Relaxed structures from a DFT study of C on O's site next to interstitial H in Ga2O3 (C2/m)

They can include metastable forms and reference structures, such as a clean host or a free molecule. Learned potentials proposed many of the starting structures, and made any amorphous part.

A periodic cell (CGa68HO101, charge +3), relaxed in HSE06:
171
Lattice="-3.3664 -4.563 -11.2802 -1.3865 -12.168 5.6401 -10.8923 6.084 -5.6401" pbc="T T T"
Ga -13.575 1.516 -15.251
Ga -13.578 -1.514 -15.243
O -13.111 -4.549 -13.484
O -13.115 -1.52 -13.48
O -13.113 1.514 -13.485
Ga -10.205 -3.036 -12.935
Ga -10.192 0.01 -12.936
O -9.219 -4.561 -12.651
O -9.212 -1.518 -12.642
Ga -13.458 -6.061 -12.301
Ga -13.432 -3.043 -12.32
Ga -13.409 -0.006 -12.315
O -11.553 -6.082 -11.625
O -5.369 -4.523 -11.616
O -11.539 -3.05 -11.635
O -11.536 -0.008 -11.645
O -7.4 -6.089 -11.127
O -13.624 -7.61 -10.899
O -13.609 -4.56 -10.924
O -7.424 -3.079 -10.894
O -13.597 -1.537 -10.926
Ga -5.508 -6.086 -10.468
Ga -5.548 -2.886 -10.429
Ga -11.7 -10.633 -10.218
Ga -11.708 -7.596 -10.224
Ga -11.693 -4.572 -10.233
Ga -11.685 -1.545 -10.244
Ga -11.703 1.504 -10.247
O -9.761 -7.58 -9.898
O -9.756 -4.59 -9.889
O -9.766 -1.552 -9.887
O -9.805 1.489 -9.89
Ga -8.717 -6.086 -9.774
O -3.735 -6.082 -9.833
Ga -8.78 -9.105 -9.58
Ga -8.773 -3.066 -9.577
Ga -8.794 -0.02 -9.621
O -12.041 -12.147 -9.064
O -12.031 -9.111 -9.069
O -12.048 -6.082 -9.072
O -12.03 -3.06 -9.081
O -5.933 -1.537 -9.11
O -12.051 -0.024 -9.099
O -12.021 3.03 -9.084
O -6.303 -7.214 -8.825
O -6.303 -4.952 -8.827
C -7.139 -6.083 -8.531
O -8.335 -12.168 -7.872
O -8.356 -9.096 -7.779
O -8.348 -3.066 -7.776
O -8.336 0.017 -7.841
H -7.327 -6.081 -7.459
Ga -5.49 -10.638 -7.332
Ga -11.575 -9.126 -7.304
Ga -11.593 -6.087 -7.309
Ga -11.583 -3.053 -7.314
Ga -5.488 -1.522 -7.323
Ga -11.556 -0.032 -7.349
Ga -11.554 3.023 -7.323
Ga -5.434 -7.599 -7.155
Ga -5.435 -4.564 -7.156
O -4.485 -9.117 -7.07
O -4.483 -3.047 -7.065
O -4.477 -12.137 -7.036
O -10.584 -10.64 -6.994
O -10.551 -7.588 -7.047
O -10.551 -4.585 -7.049
O -10.582 -1.543 -7.004
O -10.609 1.496 -6.982
O -10.628 4.564 -6.964
O -4.45 -6.081 -6.941
Ga -8.708 -13.677 -6.731
Ga -8.679 -10.697 -6.69
Ga -2.533 -3.045 -6.698
Ga -8.678 -1.463 -6.675
Ga -8.689 1.527 -6.654
Ga -8.784 -7.798 -6.424
Ga -8.785 -4.363 -6.427
O -6.798 -13.645 -6.072
O -6.808 -10.629 -6
O -12.915 -9.125 -6.013
O -6.854 -7.59 -5.951
O -12.925 -6.094 -6.019
O -6.855 -4.571 -5.952
O -6.809 -1.524 -5.994
O -6.808 1.531 -5.981
O -8.886 -6.081 -5.368
O -8.842 -12.18 -5.288
O -2.701 -4.556 -5.283
O -2.7 -1.535 -5.312
O -8.871 0.025 -5.259
O -8.868 -9.189 -5.165
O -8.872 -2.969 -5.169
O -8.876 3.059 -5.245
Ga -6.968 -12.132 -4.588
Ga -13.096 -7.617 -4.614
Ga -6.961 0.027 -4.575
Ga -6.965 3.057 -4.569
Ga -6.947 -9.147 -4.513
Ga -6.949 -6.079 -4.53
Ga -6.946 -3.004 -4.52
O -5.064 -12.181 -4.287
O -5.043 -9.127 -4.298
O -11.166 -7.613 -4.293
O -5.04 -6.09 -4.259
O -11.168 -4.549 -4.3
O -5.038 -3.057 -4.294
O -11.22 -1.489 -4.268
O -5.045 0.007 -4.275
O -5.125 -15.242 -4.232
O -11.266 1.553 -4.226
Ga -4.086 -13.706 -3.983
Ga -4.064 -10.663 -3.995
Ga -4.038 -7.617 -3.987
Ga -10.22 -6.079 -3.965
Ga -4.036 -4.571 -3.984
Ga -4.054 -1.518 -4.038
Ga -10.223 0.026 -3.967
Ga -10.251 -9.156 -3.903
Ga -10.259 -3.002 -3.909
O -7.301 -10.657 -3.402
O -7.328 -7.597 -3.411
O -7.326 -4.561 -3.416
O -7.295 -1.492 -3.419
O -7.301 1.538 -3.422
O -3.535 -1.531 -2.286
O -3.607 -13.707 -2.222
O -3.612 -10.667 -2.223
O -9.768 -9.116 -2.154
O -3.601 -7.631 -2.219
O -9.766 -6.074 -2.196
O -3.592 -4.579 -2.204
O -9.754 -3.022 -2.166
O -3.588 1.522 -2.218
Ga -6.842 -10.659 -1.623
Ga -6.855 -7.611 -1.632
Ga -6.857 -4.564 -1.637
Ga -6.857 -1.51 -1.646
O -5.865 -12.191 -1.378
O -5.859 -9.13 -1.377
O -5.863 -6.085 -1.369
O -11.997 -4.541 -1.355
O -5.863 -3.039 -1.393
Ga -3.944 -12.184 -1.071
Ga -3.942 -9.153 -1.069
Ga -3.966 -6.125 -1.087
Ga -3.956 -3.044 -1.127
Ga -3.949 -0.01 -1.137
Ga -10.082 -7.588 -1.01
Ga -10.08 -4.548 -1.017
O -2.036 -9.151 -0.387
O -2.043 -6.14 -0.435
O -8.196 -7.589 -0.341
O -8.194 -4.557 -0.344
O -2.002 -3.09 -0.33
O -4.097 -10.661 0.343
O -4.097 -7.61 0.338
O -10.261 -6.077 0.38
O -4.064 -4.531 0.384
Ga -2.182 -4.728 0.848
Ga -2.208 -10.664 1.01
Ga -2.228 -7.646 1.023
O -6.43 -9.117 1.369
O -6.408 -6.053 1.382
Ga -5.442 -10.639 1.637
Ga -5.444 -7.593 1.634
O -2.516 -12.174 2.186
O -2.542 -9.146 2.175
O -2.579 -6.073 2.164
Ga -2.049 -12.152 3.946
Ga -2.062 -9.101 3.933

A periodic cell (CGa68HO101, charge +1), relaxed in HSE06:
171
Lattice="-3.3664 -4.563 -11.2802 -1.3865 -12.168 5.6401 -10.8923 6.084 -5.6401" pbc="T T T"
Ga -13.558 1.52 -15.271
Ga -13.552 -1.511 -15.249
O -13.08 -4.561 -13.474
O -13.082 -1.525 -13.476
O -13.091 1.517 -13.498
Ga -10.205 -3.04 -12.936
Ga -10.199 -0.007 -12.945
O -9.221 -4.559 -12.629
O -9.214 -1.523 -12.647
Ga -13.446 -6.095 -12.358
Ga -13.424 -3.048 -12.316
Ga -13.413 -0.005 -12.324
O -11.556 -6.098 -11.637
O -5.412 -4.568 -11.646
O -11.539 -3.047 -11.62
O -11.535 -0.003 -11.637
O -13.604 -7.598 -10.929
O -7.47 -6.083 -10.909
O -13.586 -4.573 -10.899
O -7.466 -3.051 -10.91
O -13.576 -1.541 -10.898
Ga -11.715 -10.645 -10.253
Ga -11.714 -7.603 -10.258
Ga -5.572 -6.085 -10.238
Ga -11.712 -4.564 -10.244
Ga -5.58 -3.049 -10.236
Ga -11.7 -1.532 -10.213
Ga -11.697 1.506 -10.237
O -9.814 -7.609 -9.888
O -3.653 -6.082 -9.921
O -9.815 -4.573 -9.888
O -9.793 -1.538 -9.904
O -9.775 1.5 -9.9
Ga -8.812 -9.126 -9.633
Ga -8.823 -6.088 -9.636
Ga -8.815 -3.062 -9.626
Ga -8.798 -0.031 -9.611
O -12.05 -12.157 -9.08
O -12.057 -9.11 -9.089
O -5.919 -7.595 -9.071
O -5.918 -4.571 -9.073
O -5.919 -1.532 -9.076
O -12.03 -0.008 -9.064
O -12.018 3.035 -9.077
O -11.989 -6.067 -9.035
O -11.986 -3.08 -9.019
O -8.364 -12.162 -7.844
O -8.386 -9.11 -7.847
O -8.495 -6.051 -7.826
O -8.455 -3.091 -7.826
O -8.35 -0.01 -7.834
Ga -5.465 -13.677 -7.307
Ga -5.448 -10.646 -7.305
Ga -11.63 -9.165 -7.325
Ga -5.405 -7.618 -7.313
Ga -11.688 -6.115 -7.262
Ga -5.413 -4.58 -7.312
Ga -5.448 -1.526 -7.304
Ga -11.59 0.012 -7.282
Ga -11.589 3.041 -7.289
Ga -11.654 -2.978 -7.237
O -10.588 4.561 -7.051
O -4.467 -12.166 -7.003
O -10.608 -10.646 -7.008
O -4.437 -9.141 -7.011
O -4.426 -6.096 -7.02
O -4.461 -3.049 -7.026
O -10.6 -1.513 -6.979
O -10.595 1.527 -7.005
O -10.659 -7.618 -6.858
Ga -8.687 -13.688 -6.69
Ga -8.686 -10.65 -6.691
Ga -8.621 -7.605 -6.693
Ga -2.562 -3.057 -6.7
Ga -8.675 -1.524 -6.67
Ga -8.691 1.51 -6.656
Ga -8.585 -4.561 -6.612
O -10.821 -4.571 -6.41
O -6.8 -13.693 -6.004
O -6.796 -10.648 -6.011
O -12.949 -9.144 -6.003
O -6.758 -7.625 -6.031
O -13.042 -6.25 -6.049
O -6.747 -4.58 -6.012
O -6.781 -1.511 -6.009
O -6.801 1.529 -5.997
H -10.925 -7.665 -5.432
O -8.849 -12.173 -5.276
O -8.828 -9.134 -5.282
O -8.762 -6.132 -5.291
O -2.701 -4.575 -5.277
O -8.781 -3.008 -5.288
O -2.785 -1.562 -5.275
O -8.845 0.01 -5.264
O -8.848 3.053 -5.271
C -11.156 -4.564 -4.878
Ga -6.965 -12.175 -4.596
Ga -6.927 -9.14 -4.607
Ga -13.243 -7.623 -4.592
Ga -6.915 -6.1 -4.58
Ga -6.949 -3.028 -4.57
Ga -6.959 0.013 -4.588
Ga -6.958 3.046 -4.588
O -11.094 -7.672 -4.416
O -5.047 -15.223 -4.316
O -5.055 -12.169 -4.27
O -5.03 -9.137 -4.277
O -5.024 -6.086 -4.289
O -5.055 -3.057 -4.265
O -11.206 -1.461 -4.26
O -5.05 0.02 -4.267
O -11.185 1.542 -4.259
Ga -10.254 -3.035 -4.063
Ga -4.075 -13.699 -4.006
Ga -4.051 -10.659 -3.98
Ga -4.051 -7.61 -3.991
Ga -10.155 -5.981 -4.02
Ga -4.044 -4.564 -3.983
Ga -4.11 -1.52 -3.965
Ga -10.194 0.024 -3.966
Ga -10.095 -9.223 -3.936
O -7.315 -10.647 -3.441
O -7.27 -7.623 -3.443
O -7.293 -4.572 -3.445
O -7.274 -1.506 -3.426
O -7.302 1.531 -3.427
O -9.78 -3.046 -2.263
O -3.637 -13.711 -2.231
O -3.591 -10.65 -2.204
O -9.724 -9.129 -2.179
O -3.629 -7.586 -2.219
O -9.77 -6.091 -2.247
O -3.599 -4.553 -2.208
O -3.611 -1.519 -2.203
O -3.596 1.521 -2.203
Ga -6.859 -10.645 -1.664
Ga -6.832 -7.602 -1.662
Ga -6.839 -4.557 -1.67
Ga -6.837 -1.515 -1.65
O -11.985 -4.561 -1.464
O -5.865 -12.162 -1.378
O -5.86 -9.132 -1.369
O -5.858 -6.075 -1.376
O -5.857 -3.038 -1.36
Ga -3.975 -12.18 -1.076
Ga -3.961 -9.106 -1.06
Ga -10.076 -4.553 -1.081
Ga -10.074 -7.597 -1.037
Ga -3.943 -6.074 -1.048
Ga -3.94 -3.041 -1.045
Ga -3.938 0.002 -1.047
O -2.14 -8.986 -0.409
O -8.186 -7.591 -0.374
O -2.055 -6.047 -0.365
O -8.198 -4.556 -0.386
O -2.045 -3.028 -0.365
O -10.24 -6.074 0.34
O -4.077 -10.654 0.369
O -4.131 -7.563 0.364
O -4.104 -4.542 0.36
Ga -2.23 -7.579 1.046
Ga -2.208 -4.553 1.044
Ga -2.222 -10.637 1.065
O -6.432 -9.122 1.371
O -6.448 -6.072 1.373
Ga -5.432 -10.637 1.659
Ga -5.457 -7.593 1.66
O -2.54 -12.204 2.206
O -2.574 -9.104 2.208
O -2.568 -6.06 2.21
Ga -2.092 -12.176 3.984

A periodic cell (CGa68HO101, charge -1), relaxed in HSE06:
171
Lattice="-3.3664 -4.563 -11.2802 -1.3865 -12.168 5.6401 -10.8923 6.084 -5.6401" pbc="T T T"
Ga -13.568 1.522 -15.256
O -13.102 -4.567 -13.495
O -13.117 -1.519 -13.49
O -13.112 1.521 -13.481
Ga -10.209 -3.051 -12.947
Ga -10.212 -0.012 -12.939
O -9.21 -4.567 -12.692
O -9.221 -1.531 -12.653
Ga -13.434 -6.092 -12.343
Ga -13.439 -3.045 -12.335
Ga -13.449 0 -12.322
O -11.56 -6.088 -11.669
O -11.565 -3.029 -11.666
O -5.402 -4.555 -11.644
O -11.56 -0.001 -11.646
O -7.455 -6.081 -10.97
O -13.6 -7.608 -10.922
O -13.598 -4.567 -10.922
O -7.462 -3.043 -10.914
O -13.612 -1.517 -10.915
Ga -11.719 -10.653 -10.23
Ga -11.719 -7.613 -10.239
Ga -5.573 -6.082 -10.237
Ga -11.72 -4.562 -10.244
Ga -5.563 -3.034 -10.236
Ga -11.72 -1.518 -10.24
Ga -11.717 1.525 -10.235
O -9.829 -7.627 -9.996
O -9.829 -4.543 -10.006
O -3.651 -6.084 -9.923
O -9.809 -1.517 -9.925
O -9.801 1.526 -9.912
Ga -8.824 -9.115 -9.617
Ga -8.831 -6.084 -9.645
Ga -8.827 -3.052 -9.628
Ga -8.819 -0.001 -9.623
O -12.058 -12.179 -9.072
O -12.067 -9.136 -9.075
O -5.839 -7.618 -9.073
O -12.05 -6.086 -9.083
O -5.84 -4.546 -9.075
O -12.065 -3.034 -9.084
O -5.892 -1.509 -9.08
O -12.056 0.006 -9.079
O -12.059 3.043 -9.078
H -7.131 -6.084 -7.969
O -8.351 -9.201 -7.855
C -8.207 -6.085 -7.864
O -8.353 -2.969 -7.867
O -8.357 0.018 -7.851
O -8.357 -12.189 -7.837
Ga -5.45 -13.694 -7.3
Ga -5.452 -10.657 -7.294
Ga -11.602 -9.137 -7.301
Ga -5.44 -7.618 -7.273
Ga -11.587 -6.085 -7.302
Ga -5.439 -4.546 -7.275
Ga -11.605 -3.033 -7.307
Ga -5.45 -1.508 -7.302
Ga -11.6 0.007 -7.303
Ga -11.596 3.044 -7.306
O -4.458 -12.176 -7.01
O -10.617 -10.66 -7.006
O -4.452 -9.144 -7.006
O -10.636 -7.62 -7
O -4.463 -6.082 -7.002
O -10.636 -4.548 -7.005
O -4.45 -3.02 -7.012
O -10.617 -1.511 -7.014
O -10.607 1.524 -7.019
O -10.607 4.56 -7.012
Ga -8.691 -13.701 -6.677
Ga -8.695 -10.662 -6.679
Ga -8.672 -7.603 -6.739
Ga -8.672 -4.563 -6.746
Ga -2.546 -3.038 -6.684
Ga -8.692 -1.508 -6.691
Ga -8.69 1.528 -6.695
O -6.793 -13.691 -6.003
O -6.789 -10.67 -5.997
O -12.946 -9.136 -6.001
O -12.936 -6.082 -6
O -6.79 -1.498 -6.009
O -6.795 1.527 -6.01
O -6.73 -7.655 -5.933
O -6.731 -4.513 -5.938
O -8.853 -12.174 -5.272
O -8.845 -9.131 -5.287
O -2.719 -4.562 -5.272
O -8.845 -3.044 -5.299
O -2.704 -1.513 -5.283
O -8.85 0.001 -5.286
O -8.854 3.037 -5.28
O -8.832 -6.089 -5.168
Ga -6.949 -12.16 -4.597
Ga -6.947 -9.114 -4.59
Ga -13.095 -7.602 -4.594
Ga -6.98 -6.083 -4.568
Ga -6.949 -3.053 -4.596
Ga -6.953 -0.005 -4.606
Ga -6.959 3.038 -4.596
O -5.03 -15.2 -4.275
O -5.03 -12.165 -4.265
O -11.195 -7.608 -4.254
O -11.192 -4.57 -4.255
O -5.029 -3.027 -4.257
O -11.177 -1.534 -4.273
O -5.038 0.007 -4.279
O -11.172 1.508 -4.283
O -5.026 -9.136 -4.242
O -5.048 -6.081 -4.239
Ga -4.044 -13.685 -3.978
Ga -4.037 -10.649 -3.973
Ga -10.187 -9.121 -3.994
Ga -4.061 -7.601 -3.97
Ga -10.195 -6.09 -3.957
Ga -4.063 -4.558 -3.971
Ga -10.181 -3.059 -4.001
Ga -4.045 -1.511 -3.985
Ga -10.191 -0.012 -3.989
Ga -10.204 3.038 -3.985
O -7.289 -10.642 -3.435
O -7.283 -7.617 -3.399
O -7.289 -4.55 -3.405
O -7.3 -1.522 -3.449
O -7.299 1.516 -3.445
O -3.584 -13.685 -2.205
O -3.583 -10.644 -2.196
O -9.743 -9.122 -2.21
O -3.596 -7.599 -2.193
O -9.756 -6.092 -2.178
O -3.592 -4.559 -2.196
O -9.743 -3.052 -2.217
O -3.566 -1.515 -2.223
O -3.594 1.517 -2.203
Ga -6.833 -10.641 -1.661
Ga -6.84 -1.524 -1.672
Ga -6.829 -7.603 -1.636
Ga -6.832 -4.556 -1.641
O -5.84 -12.159 -1.375
O -11.99 -4.565 -1.368
O -5.837 -3.034 -1.391
O -5.842 -9.127 -1.35
O -5.846 -6.079 -1.345
Ga -3.926 -12.165 -1.044
Ga -3.932 -9.121 -1.038
Ga -10.08 -7.61 -1.038
Ga -3.935 -6.075 -1.033
Ga -10.076 -4.567 -1.046
Ga -3.927 -3.028 -1.049
Ga -3.93 -0.01 -1.049
O -2.05 -9.115 -0.357
O -8.185 -7.613 -0.353
O -2.044 -6.082 -0.36
O -8.196 -4.578 -0.368
O -2.037 -3.046 -0.365
O -4.094 -10.643 0.37
O -4.098 -7.6 0.377
O -10.24 -6.093 0.375
O -4.093 -4.559 0.376
Ga -2.202 -10.649 1.047
Ga -2.202 -7.61 1.05
Ga -2.201 -4.568 1.048
O -6.432 -9.125 1.377
O -6.441 -6.088 1.372
Ga -5.439 -10.642 1.664
Ga -5.446 -7.6 1.67
O -2.547 -12.167 2.206
O -2.546 -9.128 2.208
O -2.525 -6.093 2.207
Ga -2.085 -12.17 3.979

A periodic cell (CGa68HO101, charge +3), relaxed in DD-r2SCAN (26.5% exact exchange):
171
Lattice="-3.3153 -4.5262 -11.2031 -1.3831 -12.0698 5.6015 -10.7797 6.0349 -5.6015" pbc="T T T"
Ga -13.412 -1.5 -15.134
Ga -13.409 1.504 -15.141
O -12.952 -4.514 -13.388
O -12.955 -1.507 -13.383
O -12.953 1.503 -13.387
Ga -10.089 -3.011 -12.843
Ga -10.075 0.01 -12.845
O -9.105 -4.524 -12.564
O -9.098 -1.505 -12.555
Ga -13.305 -6.014 -12.214
Ga -13.278 -3.019 -12.232
Ga -13.256 -0.005 -12.226
O -11.401 -0.007 -11.557
O -11.419 -6.033 -11.54
O -5.296 -4.487 -11.529
O -11.405 -3.024 -11.548
O -7.314 -6.039 -11.042
O -13.45 -1.523 -10.851
O -13.478 -7.548 -10.825
O -13.462 -4.523 -10.849
O -7.338 -3.055 -10.818
Ga -5.437 -6.036 -10.387
Ga -5.478 -2.869 -10.344
Ga -11.583 -7.535 -10.153
Ga -11.569 -4.534 -10.16
Ga -11.558 -1.53 -10.17
Ga -11.575 1.493 -10.173
Ga -11.573 -10.548 -10.147
O -9.657 -7.521 -9.827
O -3.677 -6.032 -9.76
O -9.652 -4.55 -9.818
O -9.659 -1.537 -9.814
O -9.694 1.478 -9.816
Ga -8.625 -6.037 -9.708
Ga -8.688 -0.019 -9.55
Ga -8.677 -9.033 -9.513
Ga -8.671 -3.038 -9.51
O -11.918 -12.05 -8.999
O -11.909 -9.039 -9.005
O -11.926 -6.032 -9.008
O -11.91 -3.033 -9.015
O -5.867 -1.527 -9.04
O -11.929 -0.022 -9.031
O -11.896 3.008 -9.017
O -6.218 -7.161 -8.769
O -6.218 -4.904 -8.771
C -7.057 -6.033 -8.467
O -8.232 -12.068 -7.814
O -8.234 0.016 -7.784
O -8.253 -9.02 -7.727
O -8.246 -3.043 -7.724
H -7.226 -6.031 -7.399
Ga -5.426 -10.554 -7.276
Ga -11.457 -9.051 -7.253
Ga -11.476 -6.037 -7.258
Ga -11.465 -3.029 -7.261
Ga -5.424 -1.506 -7.267
Ga -11.44 -0.032 -7.293
Ga -11.438 2.998 -7.268
Ga -5.364 -7.541 -7.105
Ga -5.365 -4.521 -7.106
O -4.417 -12.041 -6.985
O -4.421 -9.048 -7.017
O -10.435 -7.525 -7
O -10.436 -4.548 -7.002
O -4.419 -3.016 -7.012
O -10.467 -1.531 -6.956
O -10.467 -10.553 -6.947
O -4.391 -6.031 -6.896
O -10.494 1.485 -6.932
O -10.512 4.527 -6.916
Ga -8.608 -13.566 -6.679
Ga -8.582 -10.608 -6.639
Ga -2.492 -3.017 -6.646
Ga -8.581 -1.452 -6.624
Ga -8.592 1.516 -6.605
Ga -8.683 -7.732 -6.385
Ga -8.684 -4.33 -6.387
O -6.718 -13.536 -6.017
O -6.728 -10.543 -5.951
O -12.777 -9.05 -5.964
O -12.787 -6.043 -5.97
O -6.772 -7.531 -5.91
O -6.771 -4.53 -5.911
O -6.728 -1.51 -5.945
O -6.728 1.519 -5.933
O -8.749 -12.082 -5.25
O -8.788 -6.031 -5.335
O -2.664 -1.52 -5.273
O -2.667 -4.518 -5.246
O -8.777 0.026 -5.223
O -8.781 3.034 -5.211
O -8.774 -9.115 -5.136
O -8.778 -2.943 -5.139
Ga -6.893 -12.037 -4.552
Ga -12.962 -7.554 -4.577
Ga -6.873 -9.074 -4.482
Ga -6.874 -6.03 -4.499
Ga -6.872 -2.978 -4.489
Ga -6.887 0.028 -4.541
Ga -6.89 3.032 -4.537
O -4.987 -9.052 -4.261
O -11.05 -7.549 -4.26
O -11.052 -4.511 -4.267
O -4.981 -3.032 -4.256
O -5.067 -15.12 -4.193
O -5.008 -12.083 -4.249
O -4.984 -6.04 -4.226
O -11.106 -1.474 -4.232
O -4.989 0.006 -4.237
O -11.15 1.544 -4.188
Ga -4.033 -13.596 -3.95
Ga -4.012 -10.576 -3.963
Ga -3.984 -7.554 -3.954
Ga -3.982 -4.533 -3.95
Ga -4.001 -1.505 -4.003
Ga -10.138 -9.081 -3.875
Ga -10.104 -6.028 -3.938
Ga -10.146 -2.975 -3.881
Ga -10.111 0.029 -3.936
O -7.231 -10.572 -3.376
O -7.258 -7.535 -3.388
O -7.257 -4.523 -3.393
O -7.226 -1.479 -3.393
O -7.233 1.526 -3.395
O -3.485 -1.517 -2.261
O -3.556 -13.594 -2.202
O -3.562 -10.578 -2.203
O -3.552 -7.567 -2.198
O -9.659 -6.025 -2.18
O -3.542 -4.541 -2.184
O -9.647 -2.998 -2.15
O -3.538 1.511 -2.198
O -9.66 -9.042 -2.139
Ga -6.776 -10.571 -1.609
Ga -6.79 -7.548 -1.621
Ga -6.793 -4.526 -1.626
Ga -6.792 -1.497 -1.633
O -5.801 -12.09 -1.366
O -5.796 -9.054 -1.368
O -5.8 -6.033 -1.362
O -5.801 -3.014 -1.383
O -11.878 -4.505 -1.343
Ga -3.899 -12.083 -1.057
Ga -3.898 -9.077 -1.055
Ga -3.922 -6.073 -1.072
Ga -3.912 -3.019 -1.112
Ga -3.904 -0.008 -1.121
Ga -9.982 -7.527 -1.002
Ga -9.979 -4.512 -1.009
O -2.011 -9.076 -0.375
O -2.019 -6.087 -0.42
O -8.113 -7.528 -0.334
O -8.111 -4.52 -0.337
O -1.981 -3.063 -0.319
O -4.058 -10.573 0.343
O -4.06 -7.547 0.337
O -10.163 -6.028 0.376
O -4.029 -4.493 0.382
Ga -2.164 -4.682 0.855
Ga -2.186 -10.576 1.008
Ga -2.208 -7.58 1.021
O -6.371 -9.044 1.367
O -6.352 -6.006 1.377
Ga -5.385 -10.553 1.632
Ga -5.389 -7.532 1.628
O -2.5 -12.074 2.176
O -2.526 -9.07 2.166
O -2.564 -6.02 2.156
Ga -2.042 -12.054 3.925
Ga -2.054 -9.028 3.913

A periodic cell (CGa68HO101, charge +1), relaxed in DD-r2SCAN (26.5% exact exchange):
171
Lattice="-3.3153 -4.5262 -11.2031 -1.3831 -12.0698 5.6015 -10.7797 6.0349 -5.6015" pbc="T T T"
Ga -13.399 1.508 -15.163
Ga -13.395 -1.498 -15.142
O -12.925 -4.524 -13.382
O -12.929 -1.512 -13.383
O -12.936 1.505 -13.403
Ga -10.086 -0.008 -12.855
Ga -10.092 -3.016 -12.847
O -9.104 -1.511 -12.563
O -9.11 -4.522 -12.547
Ga -13.296 -6.044 -12.269
Ga -13.275 -3.022 -12.231
Ga -13.265 -0.004 -12.237
O -11.424 -6.048 -11.553
O -5.339 -4.531 -11.562
O -11.404 -0.003 -11.552
O -11.408 -3.022 -11.536
O -13.46 -7.537 -10.856
O -7.383 -6.034 -10.839
O -13.442 -4.536 -10.827
O -7.38 -3.026 -10.84
O -13.432 -1.528 -10.826
Ga -11.589 -10.558 -10.181
Ga -11.587 -7.541 -10.186
Ga -5.504 -6.035 -10.167
Ga -11.584 -4.527 -10.174
Ga -5.512 -3.024 -10.166
Ga -11.57 1.493 -10.165
Ga -11.573 -1.52 -10.142
O -9.705 -7.549 -9.818
O -3.605 -6.032 -9.849
O -9.705 -4.536 -9.82
O -9.685 -1.525 -9.834
O -9.668 1.489 -9.829
Ga -8.707 -9.054 -9.567
Ga -8.717 -6.04 -9.569
Ga -8.71 -3.036 -9.559
Ga -8.695 -0.031 -9.545
O -11.93 -12.059 -9.015
O -11.935 -9.036 -9.025
O -5.858 -7.534 -9.007
O -11.866 -6.018 -8.972
O -5.857 -4.534 -9.01
O -11.863 -3.056 -8.956
O -5.858 -1.52 -9.013
O -11.909 -0.008 -9.001
O -11.897 3.011 -9.013
O -8.264 -12.065 -7.791
O -8.286 -9.038 -7.793
O -8.397 -6.002 -7.772
O -8.357 -3.065 -7.772
O -8.25 -0.008 -7.781
Ga -5.406 -13.567 -7.258
Ga -5.39 -10.56 -7.255
Ga -11.512 -9.089 -7.274
Ga -5.347 -7.556 -7.262
Ga -5.36 -4.543 -7.26
Ga -5.389 -1.514 -7.255
Ga -11.562 -6.06 -7.212
Ga -11.529 -2.959 -7.186
Ga -11.473 0.011 -7.231
Ga -11.472 3.017 -7.238
O -4.411 -12.068 -6.958
O -10.495 -10.56 -6.962
O -4.381 -9.067 -6.965
O -4.372 -6.046 -6.973
O -4.407 -3.025 -6.98
O -10.482 1.515 -6.958
O -10.475 4.525 -7.005
O -10.486 -1.501 -6.931
O -10.542 -7.556 -6.815
Ga -2.526 -3.032 -6.651
Ga -8.592 -13.579 -6.644
Ga -8.592 -10.565 -6.645
Ga -8.532 -7.545 -6.646
Ga -8.508 -4.524 -6.564
Ga -8.581 -1.51 -6.624
Ga -8.597 1.498 -6.609
O -10.693 -4.534 -6.375
O -6.723 -13.583 -5.96
O -6.72 -10.562 -5.966
O -12.812 -9.067 -5.956
O -6.682 -7.564 -5.985
O -12.903 -6.196 -6.004
O -6.678 -4.543 -5.966
O -6.705 -1.498 -5.965
O -6.725 1.516 -5.952
H -10.815 -7.602 -5.387
O -8.675 -6.089 -5.255
O -8.692 -2.98 -5.252
O -8.761 -12.075 -5.243
O -8.74 -9.059 -5.249
O -2.668 -4.537 -5.243
O -2.75 -1.549 -5.243
O -8.756 0.011 -5.23
O -8.759 3.03 -5.237
C -11.039 -4.527 -4.825
Ga -6.894 -12.076 -4.565
Ga -6.858 -9.065 -4.576
Ga -13.104 -7.562 -4.561
Ga -6.845 -6.051 -4.55
Ga -6.887 0.012 -4.557
Ga -6.887 3.022 -4.556
Ga -6.878 -3.005 -4.541
O -10.986 -7.61 -4.38
O -4.996 -15.1 -4.282
O -4.972 -6.036 -4.257
O -5.003 -12.071 -4.238
O -4.979 -9.064 -4.245
O -5.002 -3.033 -4.233
O -11.095 -1.449 -4.225
O -4.998 0.019 -4.236
O -11.075 1.531 -4.225
Ga -4.026 -13.588 -3.978
Ga -4.002 -10.573 -3.952
Ga -4.003 -7.549 -3.963
Ga -10.041 -5.938 -3.984
Ga -3.994 -4.528 -3.954
Ga -10.138 -3.005 -4.028
Ga -9.988 -9.149 -3.906
Ga -4.059 -1.508 -3.939
Ga -10.086 0.025 -3.937
O -7.251 -10.561 -3.417
O -7.204 -7.562 -3.418
O -7.229 -4.536 -3.42
O -7.208 -1.495 -3.402
O -7.236 1.518 -3.403
O -3.592 -13.601 -2.215
O -3.547 -10.565 -2.19
O -9.621 -9.054 -2.162
O -3.583 -7.525 -2.204
O -9.662 -6.044 -2.224
O -3.553 -4.517 -2.192
O -9.671 -3.019 -2.243
O -3.565 -1.508 -2.189
O -3.55 1.508 -2.189
Ga -6.798 -10.559 -1.653
Ga -6.777 -4.521 -1.659
Ga -6.771 -7.541 -1.65
Ga -6.775 -1.503 -1.64
O -11.866 -4.524 -1.456
O -5.806 -12.063 -1.373
O -5.802 -9.059 -1.362
O -5.799 -6.026 -1.369
O -5.798 -3.014 -1.354
Ga -3.934 -12.082 -1.067
Ga -3.921 -9.033 -1.053
Ga -9.977 -4.516 -1.068
Ga -9.977 -7.537 -1.025
Ga -3.903 -6.026 -1.04
Ga -3.9 -3.016 -1.038
Ga -3.898 0.001 -1.04
O -2.116 -8.92 -0.402
O -8.106 -7.53 -0.365
O -2.033 -6 -0.358
O -8.117 -4.52 -0.377
O -2.023 -3.004 -0.357
O -10.148 -6.024 0.337
O -4.046 -10.569 0.361
O -4.096 -7.503 0.357
O -4.068 -4.506 0.354
Ga -2.212 -7.518 1.039
Ga -2.192 -4.517 1.038
Ga -2.209 -10.551 1.053
O -6.377 -9.049 1.365
O -6.392 -6.024 1.367
Ga -5.381 -10.552 1.648
Ga -5.404 -7.533 1.65
O -2.528 -12.104 2.19
O -2.562 -9.031 2.192
O -2.557 -6.012 2.196
Ga -2.084 -12.076 3.956
